Relaxed structures from a DFT study of Al on Mo's site at the 1/2⟨111⟩ edge dislocation in Mo (Im-3m)

They can include metastable forms and reference structures, such as a clean host or a free molecule. Learned potentials proposed many of the starting structures, and made any amorphous part.

The defect in the dipole's cell (AlMo608), relaxed in PBEsol with the first 428 atoms held:
609
Lattice="39.4671 0 0 0.48 30.9928 -2.5555 0 0 7.6665" pbc="T T T"
Mo 0.737 15.525 -1.279
Mo 19.166 15.548 -1.276
Mo 3.352 15.666 -1.283
Mo 16.553 15.688 -1.271
Mo 5.978 15.79 -1.285
Mo 13.926 15.808 -1.269
Mo 8.623 15.868 -1.281
Mo 11.278 15.875 -1.274
Mo 19.305 20.083 -1.265
Mo 3.249 20.169 -1.292
Mo 16.651 20.191 -1.264
Mo 5.921 20.255 -1.288
Mo 8.605 20.305 -1.281
Mo 11.294 20.31 -1.274
Mo 13.979 20.27 -1.267
Mo 19.516 24.539 -1.283
Mo 3.116 24.606 -1.279
Mo 16.776 24.633 -1.279
Mo 5.853 24.684 -1.278
Mo 8.585 24.732 -1.278
Mo 11.314 24.739 -1.277
Mo 14.043 24.704 -1.277
Mo 39.632 28.833 -1.274
Mo 19.711 28.874 -1.284
Mo 2.982 28.958 -1.275
Mo 16.897 29.002 -1.282
Mo 5.782 29.067 -1.276
Mo 8.563 29.141 -1.276
Mo 14.105 29.103 -1.283
Mo 11.332 29.156 -1.281
Mo 7.921 9.15 -0.061
Mo 0.536 0.027 -0.001
Mo 17.433 0.123 -0.001
Mo 3.369 0.162 -0.002
Mo 6.193 0.287 -0.003
Mo 14.602 0.259 -0.001
Mo 8.998 0.365 -0.001
Mo 11.792 0.355 -0.001
Mo 26 4.092 0.002
Mo 28.751 4.053 -0.001
Mo 31.499 4.063 -0.003
Mo 34.255 4.121 -0.004
Mo 23.237 4.174 0.003
Mo 37.024 4.211 -0.005
Mo 0.342 4.321 -0.009
Mo 20.457 4.281 0.006
Mo 3.151 4.448 -0.015
Mo 17.654 4.41 0.012
Mo 6.005 4.602 -0.018
Mo 14.806 4.567 0.015
Mo 11.882 4.737 0
Mo 8.942 4.756 -0.001
Mo 26.061 8.509 -0.007
Mo 28.769 8.474 -0.003
Mo 31.477 8.481 0.001
Mo 34.185 8.527 0.005
Mo 23.36 8.578 -0.009
Mo 36.887 8.604 0.007
Mo 20.668 8.673 -0.008
Mo 39.581 8.703 0.005
Mo 2.783 8.817 0
Mo 17.996 8.785 -0.003
Mo 15.368 8.926 0.015
Mo 5.402 8.957 -0.021
Mo 10.372 9.237 0.008
Mo 23.472 13.054 -0.015
Mo 20.845 13.179 -0.012
Mo 39.395 13.207 0.009
Mo 2.541 13.349 0.006
Mo 18.233 13.32 -0.008
Mo 5.145 13.5 0.004
Mo 15.631 13.474 -0.004
Mo 7.76 13.626 0.002
Mo 13.021 13.609 -0.001
Mo 10.391 13.67 0
Mo 2.426 17.883 -0.013
Mo 18.353 17.864 0.012
Mo 5.066 17.995 -0.012
Mo 15.719 17.981 0.014
Mo 7.724 18.072 -0.007
Mo 10.396 18.096 0.002
Mo 13.065 18.064 0.01
Mo 2.286 22.367 -0.008
Mo 15.813 22.448 0.007
Mo 18.508 22.36 0.006
Mo 4.986 22.452 -0.007
Mo 7.693 22.509 -0.004
Mo 10.401 22.529 0.001
Mo 13.109 22.507 0.004
Mo 2.124 26.756 0.004
Mo 18.688 26.756 -0.007
Mo 4.898 26.854 0.002
Mo 7.657 26.924 0.001
Mo 10.407 26.95 0
Mo 13.156 26.926 -0.003
Mo 15.914 26.857 -0.004
Mo 24.531 30.783 -0.001
Mo 21.696 30.924 -0.001
Mo 38.594 30.931 -0.001
Mo 12.836 9.119 0.058
Mo 4.847 6.682 1.25
Mo 7.726 6.818 1.226
Mo 30.587 1.847 1.276
Mo 25.041 1.926 1.281
Mo 27.819 1.855 1.279
Mo 33.362 1.905 1.274
Mo 22.242 2.038 1.281
Mo 36.157 2.006 1.274
Mo 38.969 2.127 1.272
Mo 19.421 2.17 1.283
Mo 2.33 2.26 1.269
Mo 16.58 2.319 1.285
Mo 5.179 2.408 1.269
Mo 8.033 2.543 1.271
Mo 13.721 2.477 1.281
Mo 10.875 2.571 1.279
Mo 25.12 6.316 1.276
Mo 27.85 6.268 1.276
Mo 30.578 6.262 1.276
Mo 33.309 6.298 1.277
Mo 22.385 6.396 1.278
Mo 36.044 6.367 1.277
Mo 19.643 6.496 1.283
Mo 38.785 6.46 1.275
Mo 2.066 6.567 1.267
Mo 16.886 6.612 1.296
Mo 14.068 6.742 1.31
Mo 11.056 6.852 1.3
Mo 27.882 10.699 1.27
Mo 30.571 10.69 1.277
Mo 33.258 10.725 1.284
Mo 22.534 10.842 1.262
Mo 25.2 10.752 1.264
Mo 35.934 10.801 1.29
Mo 38.594 10.906 1.29
Mo 1.764 11.03 1.288
Mo 19.887 10.957 1.265
Mo 17.268 11.093 1.27
Mo 4.369 11.178 1.281
Mo 14.681 11.264 1.281
Mo 6.945 11.353 1.271
Mo 12.107 11.42 1.286
Mo 9.524 11.462 1.274
Mo 20.036 15.499 1.276
Mo 1.608 15.573 1.275
Mo 17.425 15.642 1.284
Mo 4.225 15.71 1.271
Mo 6.857 15.822 1.271
Mo 14.804 15.772 1.287
Mo 9.509 15.879 1.276
Mo 12.163 15.86 1.284
Mo 4.138 20.201 1.263
Mo 14.872 20.248 1.29
Mo 17.538 20.157 1.291
Mo 6.814 20.276 1.27
Mo 9.502 20.311 1.276
Mo 12.19 20.302 1.284
Mo 4.029 24.635 1.277
Mo 17.689 24.604 1.276
Mo 6.765 24.704 1.276
Mo 9.495 24.739 1.278
Mo 12.223 24.732 1.278
Mo 14.953 24.684 1.278
Mo 20.653 28.828 1.27
Mo 1.106 28.876 1.282
Mo 3.917 28.997 1.28
Mo 17.833 28.961 1.272
Mo 6.712 29.097 1.28
Mo 12.255 29.145 1.275
Mo 15.033 29.074 1.272
Mo 9.486 29.154 1.278
Mo 37.95 4.246 2.55
Mo 1.275 4.361 2.545
Mo 4.096 4.495 2.539
Mo 6.971 4.659 2.537
Mo 26.964 8.493 2.55
Mo 21.564 8.639 2.547
Mo 24.26 8.552 2.547
Mo 6.254 9.014 2.521
Mo 8.748 9.203 2.507
Mo 21.718 13.135 2.542
Mo 19.102 13.271 2.546
Mo 3.303 17.923 2.542
Mo 5.95 18.025 2.544
Mo 3.185 22.398 2.547
Mo 5.887 22.475 2.549
Mo 19.617 26.718 2.547
Mo 1.48 0.072 2.554
Mo 18.378 0.075 2.554
Mo 4.312 0.206 2.554
Mo 15.544 0.216 2.554
Mo 7.13 0.321 2.553
Mo 12.727 0.331 2.556
Mo 9.93 0.373 2.554
Mo 24.16 4.143 2.558
Mo 26.917 4.074 2.557
Mo 29.666 4.051 2.554
Mo 32.417 4.078 2.552
Mo 35.176 4.148 2.552
Mo 21.386 4.243 2.561
Mo 18.592 4.365 2.566
Mo 15.761 4.51 2.57
Mo 12.871 4.684 2.567
Mo 9.923 4.78 2.555
Mo 29.671 8.472 2.554
Mo 32.38 8.492 2.558
Mo 35.087 8.55 2.561
Mo 37.787 8.635 2.562
Mo 1.008 8.739 2.56
Mo 18.882 8.746 2.551
Mo 3.665 8.86 2.552
Mo 16.235 8.876 2.562
Mo 13.665 9.045 2.599
Mo 11.18 9.222 2.593
Mo 37.646 13.12 2.566
Mo 0.801 13.253 2.564
Mo 3.409 13.399 2.561
Mo 16.498 13.422 2.551
Mo 6.015 13.547 2.559
Mo 13.892 13.569 2.553
Mo 8.635 13.652 2.557
Mo 11.269 13.661 2.556
Mo 19.227 17.82 2.566
Mo 16.6 17.945 2.569
Mo 13.952 18.041 2.567
Mo 8.614 18.086 2.55
Mo 11.287 18.092 2.56
Mo 19.405 22.326 2.561
Mo 16.712 22.421 2.562
Mo 8.596 22.52 2.553
Mo 11.304 22.526 2.557
Mo 14.012 22.491 2.56
Mo 3.05 26.791 2.558
Mo 16.837 26.826 2.55
Mo 5.819 26.882 2.557
Mo 8.574 26.938 2.556
Mo 11.323 26.948 2.554
Mo 14.074 26.907 2.552
Mo 36.706 30.841 2.555
Mo 22.642 30.876 2.555
Mo 39.539 30.976 2.555
Mo 28.742 1.844 3.833
Mo 25.969 1.896 3.836
Mo 31.511 1.86 3.83
Mo 34.292 1.935 3.829
Mo 23.177 1.997 3.836
Mo 37.092 2.045 3.829
Mo 20.364 2.124 3.837
Mo 0.443 2.17 3.827
Mo 3.277 2.308 3.824
Mo 17.53 2.267 3.84
Mo 14.674 2.425 3.839
Mo 6.132 2.458 3.825
Mo 8.98 2.568 3.826
Mo 11.822 2.555 3.837
Mo 26.031 6.296 3.831
Mo 28.759 6.262 3.831
Mo 31.488 6.269 3.831
Mo 34.22 6.318 3.832
Mo 23.297 6.366 3.832
Mo 36.957 6.397 3.832
Mo 0.233 6.494 3.828
Mo 20.558 6.461 3.835
Mo 2.987 6.605 3.816
Mo 17.809 6.572 3.845
Mo 5.788 6.724 3.801
Mo 8.73 6.847 3.791
Mo 26.093 10.73 3.821
Mo 28.778 10.691 3.827
Mo 31.467 10.697 3.834
Mo 34.152 10.747 3.842
Mo 23.421 10.809 3.817
Mo 36.823 10.834 3.845
Mo 20.767 10.916 3.819
Mo 39.476 10.945 3.845
Mo 18.138 11.045 3.824
Mo 2.636 11.076 3.842
Mo 5.231 11.236 3.833
Mo 15.54 11.203 3.832
Mo 7.805 11.399 3.826
Mo 12.967 11.376 3.841
Mo 10.387 11.468 3.835
Mo 20.905 15.451 3.829
Mo 2.48 15.62 3.828
Mo 18.296 15.595 3.837
Mo 15.679 15.732 3.841
Mo 5.101 15.752 3.825
Mo 7.739 15.848 3.828
Mo 13.045 15.837 3.841
Mo 10.394 15.881 3.835
Mo 2.362 20.134 3.819
Mo 18.423 20.121 3.846
Mo 5.028 20.23 3.821
Mo 15.762 20.221 3.846
Mo 7.709 20.293 3.827
Mo 10.398 20.313 3.834
Mo 13.085 20.288 3.841
Mo 2.202 24.575 3.833
Mo 18.602 24.572 3.83
Mo 4.942 24.661 3.832
Mo 7.675 24.72 3.832
Mo 10.405 24.741 3.833
Mo 13.133 24.72 3.833
Mo 15.864 24.66 3.832
Mo 21.598 28.781 3.825
Mo 2.045 28.918 3.836
Mo 18.771 28.919 3.827
Mo 4.851 29.034 3.835
Mo 15.964 29.04 3.828
Mo 7.638 29.122 3.835
Mo 13.179 29.128 3.829
Mo 10.409 29.159 3.832
Mo 15.018 6.695 3.86
Mo 12.106 6.833 3.881
Mo 19.324 0.027 5.11
Mo 2.425 0.117 5.11
Mo 5.254 0.248 5.109
Mo 16.488 0.17 5.109
Mo 8.065 0.348 5.109
Mo 13.663 0.298 5.111
Mo 10.86 0.369 5.109
Mo 25.081 4.116 5.113
Mo 27.834 4.061 5.111
Mo 30.582 4.054 5.108
Mo 33.335 4.097 5.107
Mo 22.313 4.207 5.115
Mo 36.099 4.179 5.106
Mo 19.526 4.322 5.119
Mo 38.878 4.283 5.103
Mo 2.211 4.403 5.099
Mo 5.047 4.546 5.093
Mo 16.71 4.458 5.126
Mo 13.843 4.626 5.127
Mo 7.948 4.712 5.099
Mo 10.895 4.772 5.108
Mo 25.16 8.528 5.103
Mo 27.866 8.482 5.106
Mo 30.574 8.474 5.11
Mo 33.283 8.508 5.114
Mo 22.462 8.607 5.102
Mo 35.988 8.576 5.117
Mo 19.774 8.708 5.104
Mo 38.685 8.668 5.117
Mo 1.898 8.776 5.114
Mo 17.114 8.829 5.112
Mo 4.54 8.907 5.101
Mo 14.512 8.981 5.139
Mo 7.095 9.082 5.061
Mo 9.574 9.234 5.087
Mo 22.594 13.093 5.096
Mo 19.972 13.224 5.099
Mo 38.521 13.163 5.121
Mo 1.672 13.3 5.119
Mo 4.277 13.45 5.115
Mo 17.365 13.37 5.104
Mo 14.762 13.523 5.107
Mo 6.886 13.59 5.114
Mo 12.146 13.64 5.111
Mo 9.513 13.667 5.112
Mo 1.55 17.84 5.099
Mo 20.099 17.774 5.12
Mo 17.478 17.906 5.124
Mo 4.184 17.96 5.098
Mo 14.837 18.013 5.123
Mo 6.836 18.051 5.101
Mo 9.504 18.094 5.109
Mo 12.177 18.081 5.118
Mo 4.085 22.426 5.103
Mo 17.611 22.392 5.118
Mo 6.79 22.494 5.105
Mo 9.499 22.527 5.11
Mo 12.207 22.519 5.113
Mo 14.913 22.471 5.117
Mo 1.196 26.72 5.116
Mo 20.548 26.677 5.101
Mo 3.974 26.824 5.113
Mo 17.761 26.792 5.105
Mo 6.739 26.905 5.112
Mo 9.491 26.947 5.111
Mo 12.239 26.94 5.108
Mo 14.993 26.884 5.107
Mo 23.587 30.829 5.11
Mo 37.65 30.886 5.111
Mo 20.75 30.972 5.11
Mo 12.011 9.179 5.168
Mo 6.746 6.771 6.35
Mo 29.665 1.842 6.388
Mo 26.895 1.872 6.391
Mo 32.435 1.88 6.385
Mo 24.11 1.959 6.391
Mo 35.223 1.969 6.385
Mo 21.304 2.08 6.392
Mo 38.03 2.085 6.383
Mo 1.385 2.214 6.382
Mo 18.477 2.218 6.394
Mo 4.227 2.357 6.38
Mo 15.628 2.372 6.396
Mo 7.084 2.505 6.384
Mo 12.77 2.521 6.391
Mo 9.927 2.575 6.386
Mo 24.209 6.34 6.387
Mo 26.94 6.28 6.386
Mo 29.668 6.26 6.387
Mo 32.398 6.281 6.387
Mo 35.132 6.341 6.387
Mo 21.472 6.427 6.389
Mo 37.871 6.428 6.387
Mo 1.149 6.53 6.381
Mo 18.727 6.533 6.397
Mo 3.913 6.644 6.367
Mo 15.956 6.653 6.412
Mo 13.098 6.794 6.433
Mo 9.837 6.851 6.375
Mo 26.987 10.712 6.378
Mo 29.674 10.688 6.385
Mo 32.363 10.709 6.392
Mo 24.31 10.779 6.374
Mo 35.044 10.772 6.399
Mo 21.649 10.878 6.373
Mo 37.71 10.868 6.401
Mo 0.888 10.987 6.401
Mo 19.011 11 6.377
Mo 3.505 11.125 6.396
Mo 16.403 11.146 6.383
Mo 6.089 11.297 6.385
Mo 13.826 11.325 6.396
Mo 8.665 11.438 6.381
Mo 11.248 11.452 6.396
Mo 29.681 19.521 -1.28
Mo 27.112 19.637 -1.292
Mo 32.255 19.619 -1.283
Mo 24.541 19.806 -1.282
Mo 34.847 19.757 -1.275
Mo 37.437 19.928 -1.288
Mo 21.937 19.954 -1.271
Mo 0.599 20.056 -1.29
Mo 31.279 24.093 -1.264
Mo 27.937 24.182 -1.317
Mo 25.05 24.304 -1.312
Mo 22.263 24.427 -1.292
Mo 37.079 24.397 -1.263
Mo 39.84 24.51 -1.273
Mo 28.251 28.444 -1.284
Mo 31.089 28.426 -1.273
Mo 33.935 28.536 -1.272
Mo 25.397 28.578 -1.285
Mo 22.543 28.732 -1.286
Mo 36.792 28.691 -1.272
Mo 34.269 24.275 -1.238
Mo 28.932 21.792 -0.094
Mo 26.432 21.967 -0.051
Mo 28.785 12.912 -0.006
Mo 31.457 12.914 0.002
Mo 26.118 12.958 -0.013
Mo 34.121 12.976 0.01
Mo 36.768 13.078 0.011
Mo 28.807 17.346 -0.004
Mo 31.441 17.345 0.001
Mo 26.186 17.441 -0.002
Mo 34.052 17.46 -0.004
Mo 23.579 17.582 0.001
Mo 36.664 17.6 -0.005
Mo 20.972 17.728 0.008
Mo 39.271 17.75 -0.01
Mo 23.849 22.127 -0.015
Mo 36.41 22.141 0.004
Mo 21.191 22.252 0.004
Mo 39.064 22.265 -0.003
Mo 30.137 26.211 -0.005
Mo 27.192 26.327 -0.011
Mo 33.07 26.323 0.013
Mo 24.309 26.492 -0.018
Mo 35.969 26.503 0.015
Mo 21.482 26.635 -0.012
Mo 38.796 26.641 0.008
Mo 30.144 30.626 -0.001
Mo 27.348 30.671 -0.002
Mo 32.94 30.677 0.001
Mo 35.76 30.793 0
Mo 31.353 21.782 0.061
Mo 33.827 21.978 0.053
Mo 29.004 24.149 1.243
Mo 26.002 24.264 1.24
Mo 27.907 15.139 1.271
Mo 30.564 15.129 1.277
Mo 25.27 15.233 1.268
Mo 33.217 15.174 1.282
Mo 35.846 15.291 1.283
Mo 22.648 15.359 1.271
Mo 38.464 15.428 1.28
Mo 30.551 19.536 1.28
Mo 27.972 19.593 1.265
Mo 33.137 19.642 1.285
Mo 25.4 19.743 1.271
Mo 35.706 19.821 1.275
Mo 22.81 19.909 1.281
Mo 20.187 20.042 1.288
Mo 38.31 19.973 1.267
Mo 1.478 20.097 1.264
Mo 32.319 24.174 1.323
Mo 35.214 24.319 1.306
Mo 23.187 24.386 1.256
Mo 38.003 24.435 1.289
Mo 1.287 24.543 1.279
Mo 20.43 24.502 1.271
Mo 29.199 28.428 1.274
Mo 26.352 28.526 1.273
Mo 32.033 28.452 1.283
Mo 34.887 28.587 1.282
Mo 23.494 28.681 1.269
Mo 37.741 28.74 1.284
Mo 27.007 12.939 2.543
Mo 24.353 13.021 2.541
Mo 37.532 17.652 2.549
Mo 0.677 17.795 2.544
Mo 29.71 21.778 2.546
Mo 27.254 21.889 2.472
Mo 24.715 22.078 2.537
Mo 0.494 22.3 2.547
Mo 25.265 26.435 2.539
Mo 22.418 26.589 2.54
Mo 29.676 12.904 2.553
Mo 32.347 12.931 2.56
Mo 35.008 13.003 2.566
Mo 29.679 17.332 2.552
Mo 27.062 17.407 2.554
Mo 32.313 17.376 2.555
Mo 24.447 17.53 2.556
Mo 34.928 17.5 2.552
Mo 21.842 17.681 2.561
Mo 34.667 22.041 2.58
Mo 22.081 22.214 2.552
Mo 37.286 22.187 2.559
Mo 31.121 26.229 2.563
Mo 28.193 26.265 2.55
Mo 34.054 26.393 2.57
Mo 36.916 26.553 2.569
Mo 39.73 26.682 2.562
Mo 28.283 30.646 2.555
Mo 31.076 30.633 2.555
Mo 25.472 30.741 2.554
Mo 33.879 30.712 2.557
Mo 32.143 21.836 2.653
Mo 28.793 15.129 3.826
Mo 31.449 15.135 3.835
Mo 26.146 15.197 3.824
Mo 34.093 15.214 3.839
Mo 23.52 15.315 3.825
Mo 36.721 15.335 3.837
Mo 39.335 15.477 3.834
Mo 31.425 19.545 3.834
Mo 28.849 19.578 3.833
Mo 26.258 19.683 3.821
Mo 33.993 19.699 3.839
Mo 23.678 19.859 3.835
Mo 36.57 19.878 3.828
Mo 21.062 19.999 3.842
Mo 39.186 20.016 3.821
Mo 26.983 24.214 3.779
Mo 24.116 24.347 3.807
Mo 21.346 24.466 3.822
Mo 38.923 24.475 3.84
Mo 30.144 28.417 3.833
Mo 27.303 28.482 3.827
Mo 32.982 28.487 3.838
Mo 24.444 28.629 3.825
Mo 35.841 28.641 3.84
Mo 38.686 28.787 3.838
Mo 30.159 24.101 3.863
Mo 33.317 24.224 3.868
Mo 36.155 24.356 3.857
Mo 28.058 21.85 5.029
Mo 27.895 12.922 5.103
Mo 30.567 12.909 5.11
Mo 25.236 12.99 5.096
Mo 33.236 12.95 5.118
Mo 35.888 13.043 5.123
Mo 30.56 17.328 5.109
Mo 27.927 17.363 5.106
Mo 33.19 17.405 5.112
Mo 25.315 17.485 5.11
Mo 22.71 17.632 5.114
Mo 35.796 17.551 5.108
Mo 38.402 17.702 5.102
Al 30.534 21.725 5.145
Mo 25.572 22.021 5.075
Mo 35.538 22.09 5.126
Mo 22.959 22.173 5.107
Mo 38.183 22.227 5.107
Mo 1.384 22.334 5.104
Mo 20.304 22.289 5.114
Mo 29.167 26.225 5.113
Mo 32.106 26.269 5.122
Mo 26.228 26.379 5.09
Mo 35.012 26.448 5.127
Mo 23.361 26.542 5.094
Mo 37.859 26.598 5.122
Mo 29.214 30.631 5.11
Mo 32.006 30.649 5.112
Mo 26.411 30.702 5.11
Mo 34.817 30.75 5.111
Mo 33.016 21.92 5.179
Mo 29.678 15.123 6.386
Mo 27.029 15.171 6.38
Mo 32.333 15.153 6.393
Mo 34.973 15.248 6.395
Mo 24.394 15.271 6.38
Mo 21.777 15.405 6.383
Mo 37.592 15.383 6.392
